Relaxed structures from a DFT study of vanadium on Zr's site in free-standing monolayer 1T-ZrSe2

They can include metastable forms and reference structures, such as a clean host or a free molecule. Learned potentials proposed many of the starting structures, and made any amorphous part.

A slab (Se72VZr35, net moment 1 μB), relaxed in rev-vdW-DF2:
108
Lattice="22.6628 0 0 -11.3314 19.6266 0 0 0 19" pbc="T T F"
Se 1.791 1.038 7.918
Se 20.872 1.037 7.922
Se 5.636 1.073 7.888
Se 9.437 1.086 7.898
Se 13.228 1.086 7.898
Se 17.029 1.073 7.889
Se -0.002 4.342 7.891
Se 3.754 4.356 7.885
Se 7.545 4.354 7.885
Se 11.332 4.37 7.889
Se 15.117 4.353 7.884
Se 18.909 4.356 7.884
Se -1.877 7.629 7.895
Se 1.876 7.629 7.896
Se 5.667 7.644 7.892
Se 9.437 7.641 7.897
Se 13.225 7.64 7.896
Se 16.995 7.644 7.891
Se -3.777 10.9 7.896
Se 0 10.914 7.894
Se 3.776 10.901 7.897
Se 7.565 10.935 7.901
Se 11.33 10.916 7.909
Se 15.097 10.933 7.898
Se -5.672 14.191 7.906
Se -1.893 14.189 7.898
Se 1.895 14.19 7.899
Se 5.673 14.19 7.91
Se 9.468 14.234 7.93
Se 13.194 14.237 7.931
Se -7.599 17.416 7.911
Se 0 17.443 7.901
Se 7.593 17.419 7.911
Se -3.793 17.458 7.903
Se 3.794 17.458 7.904
Se 11.33 17.577 7.953
Zr 3.694 0.029 9.449
Zr 5.651 3.264 9.45
Zr 17.013 3.263 9.45
V 11.33 19.447 9.431
Zr 11.33 0.019 9.48
Zr 18.969 0.03 9.455
Zr -1.829 3.206 9.488
Zr 1.829 3.203 9.486
Zr 9.426 3.26 9.465
Zr 13.238 3.26 9.465
Zr 0.001 6.54 9.486
Zr 3.756 6.488 9.464
Zr 11.331 6.514 9.473
Zr 18.906 6.489 9.463
Zr 7.551 6.553 9.472
Zr 15.112 6.553 9.47
Zr -5.645 9.793 9.479
Zr -1.899 9.807 9.479
Zr 1.899 9.808 9.48
Zr 5.645 9.791 9.479
Zr 9.458 9.815 9.486
Zr 13.205 9.815 9.484
Zr -3.783 13.107 9.471
Zr -0.001 13.065 9.475
Zr 3.783 13.107 9.473
Zr 7.549 13.055 9.484
Zr 11.332 13.125 9.505
Zr 15.112 13.055 9.478
Zr -5.676 16.384 9.493
Zr -1.88 16.364 9.489
Zr 1.881 16.363 9.49
Zr 5.678 16.385 9.495
Zr -3.81 19.617 9.493
Zr 3.807 19.617 9.494
Zr -9.41 16.368 9.576
Zr 9.414 16.368 9.568
Se 0 2.08 11.017
Se 5.651 5.438 11.046
Se 17.012 5.439 11.045
Se -9.572 18.611 11.038
Se 9.573 18.609 11.037
Se 3.762 2.154 11.056
Se 7.538 2.2 11.053
Se 11.331 2.186 11.054
Se 15.124 2.201 11.053
Se 18.898 2.156 11.058
Se -1.894 5.435 11.058
Se 1.893 5.435 11.058
Se 9.442 5.454 11.052
Se 13.221 5.454 11.052
Se -3.78 8.731 11.057
Se -0.001 8.712 11.06
Se 3.78 8.731 11.058
Se 7.548 8.714 11.058
Se 11.332 8.734 11.064
Se 15.114 8.714 11.057
Se -5.675 12.014 11.06
Se -1.887 11.999 11.055
Se 1.886 11.998 11.056
Se 5.675 12.013 11.064
Se 9.433 11.999 11.073
Se 13.231 11.998 11.071
Se -7.555 15.297 11.106
Se -3.784 15.263 11.065
Se -0.001 15.276 11.065
Se 3.782 15.264 11.067
Se 7.557 15.298 11.105
Se 11.329 15.257 11.116
Se -1.896 18.547 11.061
Se 1.898 18.547 11.062
Se -5.693 18.553 11.061
Se 5.693 18.553 11.063

A slab (Se72VZr35, charge -1, net moment 2 μB), relaxed in rev-vdW-DF2:
108
Lattice="22.6628 0 0 -11.3314 19.6266 0 0 0 19" pbc="T T F"
Se 5.639 1.078 7.913
Se 9.435 1.08 7.915
Se 13.227 1.081 7.916
Se 17.024 1.078 7.915
Se 3.737 4.342 7.937
Se 18.925 4.341 7.938
Se 7.544 4.354 7.903
Se 11.331 4.356 7.902
Se 15.119 4.353 7.904
Se 5.644 7.63 7.92
Se 9.437 7.633 7.893
Se 13.225 7.632 7.894
Se 17.018 7.629 7.921
Se -3.763 10.905 7.937
Se 3.763 10.905 7.937
Se 7.541 10.914 7.907
Se 11.331 10.912 7.882
Se 15.121 10.913 7.906
Se -5.657 14.187 7.924
Se -1.889 14.17 7.942
Se 1.888 14.169 7.943
Se 5.657 14.188 7.926
Se 9.435 14.2 7.884
Se 13.227 14.201 7.883
Se -3.782 17.441 7.931
Se 0 17.439 7.931
Se 3.783 17.441 7.932
Se -7.544 17.464 7.898
Se 7.545 17.464 7.899
Se 11.332 17.547 7.885
Se 1.792 1.037 7.958
Se 20.871 1.037 7.959
Se 0 4.331 7.957
Se -1.87 7.618 7.952
Se 1.869 7.619 7.952
Se 0 10.895 7.953
Zr 11.331 13.132 9.441
Zr -9.495 16.452 9.447
Zr 9.495 16.455 9.447
V 0 0.001 9.501
Zr 3.721 0 9.5
Zr 7.534 0.001 9.5
Zr 11.331 0 9.501
Zr 15.13 0 9.5
Zr 18.94 0 9.501
Zr 5.635 3.265 9.478
Zr 9.433 3.272 9.484
Zr 13.229 3.271 9.485
Zr 17.026 3.266 9.481
Zr -3.755 6.505 9.515
Zr 3.755 6.505 9.515
Zr 7.542 6.545 9.474
Zr 11.331 6.548 9.472
Zr 15.119 6.546 9.474
Zr -5.666 9.813 9.5
Zr -1.89 9.795 9.535
Zr 1.89 9.794 9.536
Zr 5.665 9.814 9.5
Zr 9.441 9.833 9.463
Zr 13.221 9.834 9.464
Zr -7.576 13.121 9.484
Zr -3.789 13.082 9.525
Zr 0.001 13.08 9.529
Zr 3.789 13.081 9.526
Zr 7.577 13.122 9.486
Zr -5.697 16.363 9.521
Zr -1.899 16.356 9.515
Zr 1.897 16.356 9.515
Zr 5.695 16.361 9.523
Zr 1.835 3.174 9.554
Zr 20.825 3.174 9.553
Zr 0 6.496 9.56
Se 11.331 8.732 11.047
Se 9.462 12.008 11.048
Se 13.201 12.008 11.048
Se 11.332 15.295 11.044
Se -9.54 18.59 11.042
Se 9.539 18.589 11.043
Se 0 2.081 11.115
Se 3.787 2.163 11.102
Se 7.549 2.186 11.068
Se 11.331 2.188 11.069
Se 15.113 2.186 11.07
Se 18.876 2.163 11.103
Se -1.896 5.427 11.117
Se 1.896 5.427 11.117
Se 5.674 5.439 11.075
Se 16.988 5.44 11.076
Se 9.443 5.457 11.057
Se 13.219 5.458 11.057
Se -3.79 8.714 11.093
Se 0 8.715 11.118
Se 3.79 8.714 11.094
Se 7.569 8.722 11.063
Se 15.095 8.722 11.063
Se -5.688 11.998 11.079
Se -1.895 11.994 11.106
Se 1.894 11.994 11.107
Se 5.686 11.997 11.08
Se -7.594 15.285 11.062
Se -3.787 15.273 11.096
Se 0 15.271 11.097
Se 3.787 15.273 11.097
Se 7.594 15.285 11.064
Se -5.693 18.548 11.086
Se -1.897 18.546 11.085
Se 1.895 18.546 11.085
Se 5.692 18.55 11.088

A slab (Se72VZr35, charge -2, net moment 3 μB), relaxed in rev-vdW-DF2:
108
Lattice="22.6628 0 0 -11.3314 19.6266 0 0 0 19" pbc="T T F"
Se 1.809 1.045 7.912
Se 20.853 1.046 7.913
Se 5.639 1.069 7.909
Se 9.434 1.075 7.912
Se 13.227 1.076 7.911
Se 17.026 1.07 7.908
Se 0 4.347 7.917
Se 3.745 4.347 7.908
Se 18.918 4.349 7.91
Se 7.544 4.355 7.892
Se 11.331 4.358 7.896
Se 15.12 4.356 7.893
Se -1.872 7.626 7.938
Se 1.87 7.626 7.934
Se 5.649 7.634 7.912
Se 9.44 7.636 7.897
Se 13.224 7.635 7.899
Se 17.013 7.635 7.917
Se -3.767 10.91 7.938
Se -0.001 10.9 7.946
Se 3.766 10.91 7.933
Se 7.546 10.918 7.914
Se 11.332 10.917 7.896
Se 15.118 10.918 7.918
Se -5.664 14.192 7.94
Se -1.893 14.176 7.947
Se 1.89 14.176 7.944
Se 5.663 14.193 7.935
Se 9.439 14.207 7.909
Se 13.225 14.208 7.912
Se -3.792 17.433 7.938
Se -0.001 17.433 7.933
Se 3.791 17.435 7.933
Se -7.565 17.452 7.918
Se 7.567 17.453 7.916
Se 11.331 17.536 7.912
V -0.001 0.001 9.506
Zr 3.647 -0.002 9.504
Zr 7.501 0 9.5
Zr 11.331 0 9.496
Zr 15.161 0 9.497
Zr 19.013 0.002 9.503
Zr -1.824 3.162 9.506
Zr 1.825 3.161 9.503
Zr 5.621 3.243 9.458
Zr 17.04 3.247 9.459
Zr 9.427 3.26 9.469
Zr 13.233 3.259 9.468
Zr -3.751 6.495 9.502
Zr 0.001 6.492 9.54
Zr 3.751 6.495 9.497
Zr 7.536 6.535 9.469
Zr 11.332 6.543 9.475
Zr 15.125 6.536 9.473
Zr -5.666 9.813 9.504
Zr -1.892 9.795 9.531
Zr 1.891 9.795 9.526
Zr 5.665 9.814 9.498
Zr 9.439 9.831 9.472
Zr 13.222 9.834 9.474
Zr -7.58 13.132 9.505
Zr -3.794 13.091 9.532
Zr 0 13.084 9.523
Zr 3.795 13.091 9.526
Zr 7.582 13.131 9.499
Zr 11.33 13.136 9.463
Zr -5.711 16.381 9.544
Zr -1.904 16.367 9.529
Zr 1.902 16.366 9.525
Zr 5.708 16.383 9.538
Zr 9.503 16.467 9.504
Zr 13.154 16.465 9.503
Se 0.001 2.092 11.097
Se 3.767 2.175 11.087
Se 7.54 2.192 11.063
Se 11.332 2.193 11.062
Se 15.122 2.192 11.061
Se 18.896 2.174 11.088
Se -1.893 5.421 11.094
Se 1.894 5.422 11.092
Se 5.669 5.435 11.061
Se 9.439 5.449 11.052
Se 13.222 5.449 11.053
Se 16.994 5.433 11.065
Se -3.786 8.709 11.088
Se 0.001 8.711 11.106
Se 3.787 8.709 11.082
Se 7.564 8.717 11.063
Se 11.33 8.725 11.055
Se 15.098 8.716 11.067
Se -5.682 11.993 11.089
Se -1.891 11.992 11.103
Se 1.892 11.992 11.099
Se 5.681 11.992 11.084
Se 9.459 12.001 11.065
Se 13.202 12 11.067
Se -7.584 15.277 11.096
Se -3.786 15.272 11.108
Se 0.001 15.269 11.1
Se 3.787 15.271 11.103
Se 7.583 15.278 11.092
Se 11.331 15.279 11.089
Se -9.521 18.581 11.098
Se -5.691 18.557 11.094
Se -1.895 18.552 11.084
Se 1.896 18.551 11.082
Se 5.688 18.555 11.091
Se 9.519 18.58 11.097
